Relaxed structures: P-3m1 Li2CeN2(0001) on Pnma SrY2O4(100)

4 cells of Li2CeN2(0001) on 1 of SrY2O4(100), with [11-20] along [010]; the film is strained by −3.9% and −4.6% in the plane and +2.8% along its normal. The learned potential PET-MAD placed the film on the substrate, for up to three pairs of terminations. DFT then relaxed up to 6 Å on each side of the interface, with the rest of the substrate held and the rest of the film rigid, and the same atoms of each slab alone.

The interface (20 Ce, 40 Li, 40 N, 32 O, 8 Sr and 16 Y atoms), relaxed in r2SCAN+rVV10:
156
Lattice="3.4038 0 0 0 11.8885 0 0 0 60.48" pbc="T T F"
Sr 2.556 1.918 6.65
O 0.852 3.631 6.888
O 0.85 0.224 7.554
Y 2.552 4.655 8.109
O 2.553 6.804 8.266
Y 2.554 10.604 8.273
O 0.852 9.457 8.889
O 2.553 2.528 9.086
Y 0.852 7.282 9.549
Y 0.852 1.358 9.744
O 0.851 4.969 9.682
O 2.551 11.655 10.159
O 2.553 8.057 11.065
Sr 2.554 4.231 11.43
Sr 0.851 10.018 11.439
O 0.851 2.064 11.827
O 0.851 5.712 12.678
Y 2.553 1.329 13.168
Y 2.553 7.259 13.174
O 2.553 10.966 13.196
O 0.851 8.517 13.798
O 2.553 3.371 14.096
O 0.851 0.922 14.698
Y 0.851 4.63 14.719
Y 0.851 10.559 14.725
O 2.553 6.177 15.215
O 2.553 9.801 16.069
Sr 0.851 7.727 16.432
Sr 2.553 1.783 16.477
O 0.851 3.857 16.84
O 0.851 0.233 17.693
Y 2.553 4.615 18.184
O 2.553 6.867 18.211
Y 2.553 10.574 18.19
O 0.851 9.315 18.813
O 2.553 2.573 19.111
Y 0.851 1.315 19.734
O 0.851 5.022 19.713
Y 0.851 7.273 19.74
O 2.553 11.656 20.231
O 2.553 7.953 21.067
Sr 2.552 4.141 21.461
Sr 0.851 10.119 21.455
O 0.851 2.122 21.927
O 0.849 5.625 22.754
Y 2.552 7.311 23.206
O 2.552 11.045 23.173
Y 2.554 1.323 23.318
O 0.85 8.571 23.534
O 2.551 3.335 24.378
Y 0.849 4.674 24.698
Y 0.85 10.508 24.741
O 0.852 0.929 24.924
O 2.55 6.105 25.256
O 2.551 9.534 25.731
Li 2.541 2.114 25.915
Sr 0.848 7.713 26.527
Li 2.55 5.049 27.039
Li 0.844 0.913 27.071
Li 2.549 10.179 27.438
N 2.547 2.154 27.9
N 0.847 5.313 27.986
N 0.846 11.132 28.233
N 2.549 8.257 28.445
Ce 0.846 3.281 29.122
Ce 2.548 0.324 29.47
Ce 2.548 6.276 29.538
Ce 0.846 9.252 29.684
N 2.547 4.231 30.608
N 0.846 1.36 30.694
N 0.846 7.199 30.871
N 2.548 10.284 30.896
Li 2.547 2.364 31.541
Li 0.846 5.155 31.617
Li 0.846 11.277 31.722
Li 2.547 8.184 31.766
Li 0.845 1.295 32.874
Li 2.547 4.267 32.874
Li 0.845 7.239 32.874
Li 2.547 10.211 32.874
N 2.547 2.287 33.768
N 0.846 5.259 33.768
N 2.547 8.231 33.768
N 0.846 11.203 33.768
Ce 2.547 0.304 35.071
Ce 0.845 3.276 35.071
Ce 2.547 6.248 35.071
Ce 0.845 9.221 35.071
N 0.845 1.297 36.374
N 2.546 4.269 36.374
N 0.845 7.241 36.374
N 2.546 10.213 36.374
Li 2.547 2.286 37.269
Li 0.845 5.258 37.269
Li 2.547 8.23 37.269
Li 0.845 11.202 37.269
Li 0.845 1.295 38.453
Li 2.547 4.267 38.453
Li 0.845 7.239 38.453
Li 2.547 10.211 38.453
N 2.547 2.287 39.348
N 0.846 5.259 39.348
N 2.547 8.231 39.348
N 0.846 11.203 39.348
Ce 2.547 0.304 40.651
Ce 0.845 3.276 40.651
Ce 2.547 6.248 40.651
Ce 0.845 9.221 40.651
N 0.845 1.297 41.954
N 2.546 4.269 41.954
N 0.845 7.241 41.954
N 2.546 10.213 41.954
Li 2.547 2.286 42.849
Li 0.845 5.258 42.849
Li 2.547 8.23 42.849
Li 0.845 11.202 42.849
Li 0.845 1.295 44.033
Li 2.547 4.267 44.033
Li 0.845 7.239 44.033
Li 2.547 10.211 44.033
N 2.547 2.287 44.927
N 0.846 5.259 44.927
N 2.547 8.231 44.927
N 0.846 11.203 44.927
Ce 2.547 0.304 46.23
Ce 0.845 3.276 46.23
Ce 2.547 6.248 46.23
Ce 0.845 9.221 46.23
N 0.845 1.297 47.533
N 2.546 4.269 47.533
N 0.845 7.241 47.533
N 2.546 10.213 47.533
Li 2.547 2.286 48.428
Li 0.845 5.258 48.428
Li 2.547 8.23 48.428
Li 0.845 11.202 48.428
Li 0.846 1.289 49.55
Li 2.548 4.262 49.55
Li 0.846 7.234 49.55
Li 2.548 10.206 49.55
N 2.549 2.277 50.446
N 0.847 5.25 50.446
N 2.549 8.222 50.446
N 0.847 11.194 50.446
Ce 2.551 0.3 51.744
Ce 0.85 3.273 51.744
Ce 2.551 6.245 51.744
Ce 0.85 9.217 51.744
N 0.845 1.29 53.053
N 2.547 4.262 53.053
N 0.845 7.234 53.053
N 2.547 10.206 53.053
Li 2.548 2.273 53.93
Li 0.846 5.245 53.93
Li 2.548 8.217 53.93
Li 0.846 11.19 53.93

The strained slab of P-3m1 Li2CeN2(0001) alone (20 Ce, 40 Li and 40 N atoms), relaxed in r2SCAN+rVV10:
100
Lattice="3.4038 0 0 0 11.8885 0 0 0 40.32" pbc="T T F"
Li 0.844 1.284 6.811
Li 2.546 4.256 6.811
Li 0.844 7.228 6.811
Li 2.546 10.2 6.811
N 2.546 2.268 7.684
N 0.844 5.24 7.684
N 2.546 8.213 7.684
N 0.844 11.185 7.684
Ce 2.546 0.289 9.004
Ce 0.844 3.261 9.004
Ce 2.546 6.233 9.004
Ce 0.844 9.206 9.004
N 0.844 1.282 10.314
N 2.546 4.255 10.314
N 0.844 7.227 10.314
N 2.546 10.199 10.314
Li 2.545 2.269 11.209
Li 0.843 5.242 11.209
Li 2.545 8.214 11.209
Li 0.843 11.186 11.209
Li 0.843 1.274 12.383
Li 2.545 4.246 12.383
Li 0.843 7.218 12.383
Li 2.545 10.19 12.383
N 2.545 2.265 13.277
N 0.843 5.237 13.277
N 2.545 8.21 13.277
N 0.843 11.182 13.277
Ce 2.545 0.283 14.581
Ce 0.843 3.255 14.581
Ce 2.545 6.227 14.581
Ce 0.843 9.199 14.581
N 0.842 1.276 15.884
N 2.544 4.248 15.884
N 0.842 7.22 15.884
N 2.544 10.192 15.884
Li 2.545 2.264 16.779
Li 0.843 5.237 16.779
Li 2.545 8.209 16.779
Li 0.843 11.181 16.779
Li 0.843 1.274 17.963
Li 2.545 4.246 17.963
Li 0.843 7.218 17.963
Li 2.545 10.19 17.963
N 2.545 2.265 18.857
N 0.843 5.237 18.857
N 2.545 8.21 18.857
N 0.843 11.182 18.857
Ce 2.545 0.283 20.16
Ce 0.843 3.255 20.16
Ce 2.545 6.227 20.16
Ce 0.843 9.199 20.16
N 0.842 1.276 21.463
N 2.544 4.248 21.463
N 0.842 7.22 21.463
N 2.544 10.192 21.463
Li 2.545 2.264 22.358
Li 0.843 5.237 22.358
Li 2.545 8.209 22.358
Li 0.843 11.181 22.358
Li 0.843 1.274 23.542
Li 2.545 4.246 23.542
Li 0.843 7.218 23.542
Li 2.545 10.19 23.542
N 2.545 2.265 24.437
N 0.843 5.237 24.437
N 2.545 8.21 24.437
N 0.843 11.182 24.437
Ce 2.545 0.283 25.74
Ce 0.843 3.255 25.74
Ce 2.545 6.227 25.74
Ce 0.843 9.199 25.74
N 0.842 1.276 27.043
N 2.544 4.248 27.043
N 0.842 7.22 27.043
N 2.544 10.192 27.043
Li 2.545 2.264 27.938
Li 0.843 5.237 27.938
Li 2.545 8.209 27.938
Li 0.843 11.181 27.938
Li 0.844 1.268 29.059
Li 2.546 4.24 29.059
Li 0.844 7.212 29.059
Li 2.546 10.184 29.059
N 2.546 2.256 29.956
N 0.845 5.228 29.956
N 2.546 8.2 29.956
N 0.845 11.172 29.956
Ce 2.549 0.279 31.253
Ce 0.847 3.251 31.253
Ce 2.549 6.223 31.253
Ce 0.847 9.196 31.253
N 0.843 1.269 32.563
N 2.545 4.241 32.563
N 0.843 7.213 32.563
N 2.545 10.185 32.563
Li 2.546 2.252 33.44
Li 0.844 5.224 33.44
Li 2.546 8.196 33.44
Li 0.844 11.168 33.44
